Relaxed surfaces of Cd2ClFO2H2 (Pmc21)

Miller indices refer to the conventional cell with roughly a = 3.6 Å, b = 6.2 Å, c = 9.8 Å. A slab's termination, or an adsorbate's site, needn't be the most stable one. Unless it was free, the lattice is the bulk crystal's, which may come from another functional.

A (110) slab (16 Cd, 8 Cl, 8 F, 16 H and 16 O atoms), relaxed in r2SCAN+rVV10:
64
Lattice="7.1112 0 0 0 10.0433 0 0 0 26.9599" pbc="T T F"
H 5.298 0.967 6.36
O 5.284 0.251 6.999
H 1.702 1.743 7.22
O 1.709 0.786 7.324
Cl 7.057 3.68 8.054
Cd 3.533 0.039 8.212
Cd 7.003 0.063 8.26
F 3.404 3.621 8.85
Cl 1.73 8.281 9.133
Cd 5.218 4.755 9.436
F 5.234 8.92 9.386
Cd 1.708 4.833 9.56
H 3.413 1.938 10.145
O 7.058 0.905 10.341
O 3.444 0.975 10.256
H 7.002 6.772 10.33
H 3.524 6.852 10.308
H 7.063 1.87 10.363
O 6.983 5.806 10.394
O 3.534 5.887 10.378
Cd 1.744 0 11.301
Cd 5.197 0.052 11.322
Cl 5.354 3.331 11.6
F 1.701 3.878 11.634
Cl 7.048 8.384 12.356
F 3.445 8.955 12.357
Cd 3.449 5.084 12.503
Cd 7.1 5.145 12.587
O 1.618 0.999 13.336
H 1.635 1.965 13.304
O 5.271 0.879 13.441
H 5.275 1.845 13.406
O 5.225 5.9 13.519
O 1.767 6.02 13.624
H 5.221 6.867 13.554
H 1.75 6.987 13.655
Cd 3.396 0.123 14.373
Cd 7.047 0.063 14.457
Cl 3.449 3.363 14.604
F 7.051 3.933 14.603
F 1.684 8.9 15.326
Cl 5.142 8.352 15.36
Cd 5.299 5.074 15.638
Cd 1.641 5.022 15.658
O 3.513 0.784 16.566
O 6.962 0.866 16.582
H 3.494 1.75 16.63
O 3.438 5.926 16.619
H 3.433 6.892 16.597
H 6.972 1.831 16.652
O 7.052 5.997 16.704
H 7.083 6.959 16.815
Cd 1.676 9.855 17.4
Cd 5.278 9.777 17.524
F 5.262 3.898 17.574
Cl 1.655 3.26 17.827
F 7.092 8.643 18.11
Cd 3.493 5.085 18.7
Cd 6.963 5.06 18.748
Cl 3.439 8.701 18.906
O 1.676 5.807 19.636
H 1.683 6.764 19.74
O 5.212 5.273 19.961
H 5.198 5.989 20.6

A (010) slab (8 Cd, 4 Cl, 4 F, 8 H and 8 O atoms), relaxed in r2SCAN+rVV10:
32
Lattice="3.5839 0 0 0 10.0433 0 0 0 26.4182" pbc="T T F"
H 1.792 3.661 6.563
O 1.792 4.485 7.059
Cl 0 1.502 7.83
Cd 0 4.819 8.206
Cd 1.792 0.232 9.121
F 1.792 6.059 9.257
H 0 8.257 10.035
O 0 9.224 9.98
H 0 2.976 10.323
O 0 3.941 10.298
F 1.792 1.28 11.116
Cd 1.792 4.924 11.187
Cd 0 0.078 12.086
Cl 0 6.704 12.201
H 1.792 8.271 13.029
O 1.792 9.236 13.104
O 1.792 4.215 13.314
H 1.792 3.25 13.39
Cl 0 1.683 14.217
Cd 0 5.1 14.332
Cd 1.792 9.946 15.231
F 1.792 6.302 15.303
H 0 7.998 16.096
O 0 8.963 16.12
H 0 3.236 16.384
O 0 4.203 16.439
F 1.792 1.037 17.162
Cd 1.792 5.254 17.297
Cd 0 9.841 18.212
Cl 0 6.524 18.589
O 1.792 9.507 19.36
H 1.792 8.683 19.855

A (110) slab (16 Cd, 8 Cl, 8 F, 16 H and 16 O atoms), relaxed in r2SCAN+rVV10 with the first 32 atoms held:
64
Lattice="7.1112 0 0 0 10.0433 0 0 0 27.7218" pbc="T T F"
Cl 1.669 8.335 11.245
F 5.141 8.837 11.197
Cd 5.347 5.063 11.317
Cd 1.876 4.916 11.366
O 3.39 0.937 12.25
H 6.885 1.733 12.214
O 6.948 0.769 12.251
H 3.466 1.9 12.294
H 3.531 6.922 12.332
O 0.049 5.79 12.375
O 3.607 5.959 12.376
H 0.113 6.755 12.412
Cd 1.65 0.041 13.309
Cd 5.122 9.938 13.26
Cl 5.329 3.313 13.381
F 1.857 3.815 13.43
Cl 6.974 8.335 14.341
F 3.334 8.837 14.292
Cd 3.541 5.063 14.413
Cd 0.07 4.916 14.462
O 5.142 0.769 15.347
O 1.584 0.937 15.345
H 5.078 1.733 15.31
H 1.66 1.9 15.39
H 1.725 6.922 15.428
O 5.354 5.79 15.471
O 1.801 5.959 15.472
H 5.418 6.755 15.508
Cd 6.955 0.041 16.405
Cd 3.315 9.938 16.356
Cl 3.522 3.313 16.476
F 0.051 3.815 16.525
Cl 1.834 3.516 6.894
F 5.343 3.481 7.651
Cd 0.01 4.597 8.256
H 1.651 1.099 8.401
Cd 3.599 4.526 8.393
H 5.254 1.371 8.49
O 1.664 0.374 9.036
O 5.215 0.532 8.967
H 5.358 6.743 9.145
O 1.807 5.68 9.201
O 5.383 5.779 9.156
H 1.827 6.645 9.267
Cd 6.942 0.061 10.147
Cd 3.483 0.128 10.164
Cl 0.1 3.196 10.408
F 3.643 3.736 10.492
F 1.549 8.757 17.23
Cl 5.091 8.217 17.314
Cd 1.708 5.149 17.558
Cd 5.36 5.083 17.575
O 3.384 0.659 18.521
H 3.364 1.623 18.455
O 6.919 0.757 18.566
H 6.944 1.722 18.577
O 3.527 5.395 18.686
O 7.088 5.554 18.755
H 7.049 6.393 19.232
H 3.54 6.121 19.321
Cd 1.592 9.547 19.329
Cd 5.181 9.619 19.466
F 6.96 8.502 20.071
Cl 3.357 8.537 20.828

A (010) slab (8 Cd, 4 Cl, 4 F, 8 H and 8 O atoms), relaxed in r2SCAN+rVV10:
32
Lattice="3.5839 0 0 0 10.0433 0 0 0 26.589" pbc="T T F"
H 0 3.005 7.161
O 0 3.931 7.423
F 1.792 1.201 8.11
Cd 1.792 4.604 8.368
Cd 0 0.3 9.056
Cl 0 6.626 9.119
H 1.792 8.335 9.886
O 1.792 9.295 10.016
O 1.792 4.298 10.563
H 1.792 3.36 10.794
Cl 0 1.715 11.259
Cd 0 5.351 11.451
Cd 1.792 9.953 12.177
F 1.792 6.375 12.511
H 0 3.181 13.241
O 0 9.155 13.178
H 0 8.203 13.348
O 0 4.133 13.411
F 1.792 1.354 14.078
Cd 1.792 4.931 14.412
Cd 0 0.329 15.138
Cl 0 6.737 15.33
H 1.792 8.381 15.795
O 1.792 9.32 16.025
O 1.792 4.274 16.573
H 1.792 3.313 16.703
Cl 0 1.605 17.47
Cd 0 5.322 17.533
Cd 1.792 9.626 18.221
F 1.792 6.223 18.479
O 0 8.953 19.166
H 0 8.027 19.428

A (010) slab (12 Cd, 6 Cl, 6 F, 12 H and 12 O atoms), relaxed in r2SCAN+rVV10 with the first 22 atoms held:
48
Lattice="3.5839 0 0 0 10.0433 0 0 0 32.5603" pbc="T T F"
Cl 0 6.73 12.257
H 1.792 8.31 13.013
O 1.792 9.275 13.086
O 1.792 4.253 13.332
H 1.792 3.288 13.406
Cl 0 1.709 14.161
Cd 0 5.127 14.401
Cd 1.792 10.002 15.186
F 1.792 6.228 15.425
H 0 8.143 16.243
O 0 9.106 16.155
H 0 3.122 16.318
O 0 4.084 16.405
F 1.792 1.206 17.136
Cd 1.792 4.98 17.375
Cd 0 0.106 18.159
Cl 0 6.73 18.399
H 1.792 8.31 19.155
O 1.792 9.275 19.228
H 1.792 3.288 19.548
O 1.792 4.253 19.474
Cl 0 1.709 20.303
H 1.792 3.743 6.59
O 1.792 4.565 7.089
Cl 0 1.541 7.812
Cd 0 4.895 8.237
Cd 1.792 0.251 9.078
F 1.792 6.124 9.302
O 0 9.234 9.934
H 0 8.267 9.987
H 0 3.022 10.31
O 0 3.986 10.306
F 1.792 1.284 11.078
Cd 1.792 4.957 11.222
Cd 0 0.088 12.036
Cd 0 5.109 20.524
Cd 1.792 9.978 21.339
F 1.792 6.305 21.482
H 0 8.043 22.25
O 0 9.008 22.254
H 0 3.245 22.574
O 0 4.212 22.626
F 1.792 1.103 23.258
Cd 1.792 5.273 23.482
Cd 0 9.917 24.324
Cl 0 6.563 24.749
O 1.792 9.587 25.471
H 1.792 8.765 25.97

A (110) slab (24 Cd, 12 Cl, 12 F, 24 H and 24 O atoms), relaxed in r2SCAN+rVV10 with the first 32 atoms held:
96
Lattice="7.1112 0 0 0 10.0433 0 0 0 33.1509" pbc="T T F"
O 5.354 5.79 13.542
O 1.801 5.959 13.543
H 1.725 6.922 13.499
H 5.418 6.755 13.579
Cd 3.315 9.938 14.427
Cd 6.955 0.041 14.476
Cl 3.522 3.313 14.548
F 0.051 3.815 14.597
Cl 5.167 8.335 15.508
F 1.528 8.837 15.459
Cd 5.375 4.916 15.628
Cd 1.735 5.063 15.579
O 3.336 0.769 16.514
O 6.889 0.937 16.512
H 3.272 1.733 16.476
H 6.965 1.9 16.557
O 3.548 5.79 16.637
O 7.106 5.959 16.639
H 7.03 6.922 16.594
H 3.611 6.755 16.674
Cd 1.509 9.938 17.522
Cd 5.149 0.041 17.572
Cl 1.716 3.313 17.643
F 5.355 3.815 17.692
Cl 3.361 8.335 18.603
F 6.833 8.837 18.554
Cd 3.568 4.916 18.724
Cd 7.04 5.063 18.675
O 1.529 0.769 19.609
O 5.083 0.937 19.608
H 1.466 1.733 19.572
H 5.159 1.9 19.652
H 5.256 0.764 6.373
O 5.22 0.059 7.024
H 1.595 1.585 7.241
O 1.626 0.628 7.339
Cl 0.038 3.632 8.024
Cd 3.458 9.955 8.229
Cd 6.939 9.889 8.275
F 3.458 3.572 8.814
Cl 1.673 8.13 9.147
Cd 5.293 4.65 9.404
F 5.117 8.743 9.425
Cd 1.795 4.814 9.537
H 3.363 1.82 10.191
O 6.985 0.739 10.331
O 3.381 0.855 10.271
H 6.98 1.704 10.316
O 3.649 5.842 10.349
H 3.694 6.805 10.26
O 7.042 5.69 10.408
H 7.045 6.658 10.383
Cd 1.682 9.948 11.336
Cd 5.121 9.944 11.339
Cl 5.39 3.209 11.571
F 1.836 3.81 11.593
Cl 6.996 8.295 12.394
F 3.349 8.783 12.382
Cd 3.552 5.079 12.473
Cd 0.061 4.936 12.558
O 5.14 0.741 13.429
O 1.585 0.886 13.368
H 5.08 1.705 13.39
H 1.659 1.851 13.369
O 1.744 5.763 19.722
O 5.299 5.908 19.783
H 1.804 6.727 19.761
H 5.224 6.872 19.782
Cd 6.823 9.958 20.593
Cd 3.332 0.057 20.678
Cl 6.998 3.273 20.757
F 3.534 3.761 20.769
Cl 1.494 8.231 21.58
F 5.048 8.831 21.558
Cd 1.762 4.923 21.812
Cd 5.202 4.927 21.815
O 6.953 0.669 22.743
O 3.234 0.82 22.801
H 6.95 1.636 22.768
O 7.009 5.76 22.82
H 7.015 6.726 22.835
H 3.19 1.783 22.891
O 3.502 5.876 22.88
H 3.52 6.842 22.96
Cd 5.089 9.835 23.614
F 1.766 3.722 23.725
Cd 1.591 9.671 23.747
Cl 5.211 3.108 24.004
F 3.425 8.593 24.337
Cd 3.425 4.933 24.922
Cd 7.056 4.867 24.875
Cl 6.845 8.654 25.127
O 5.257 5.649 25.812
H 5.288 6.607 25.91
O 1.664 5.08 26.127
H 1.627 5.785 26.778
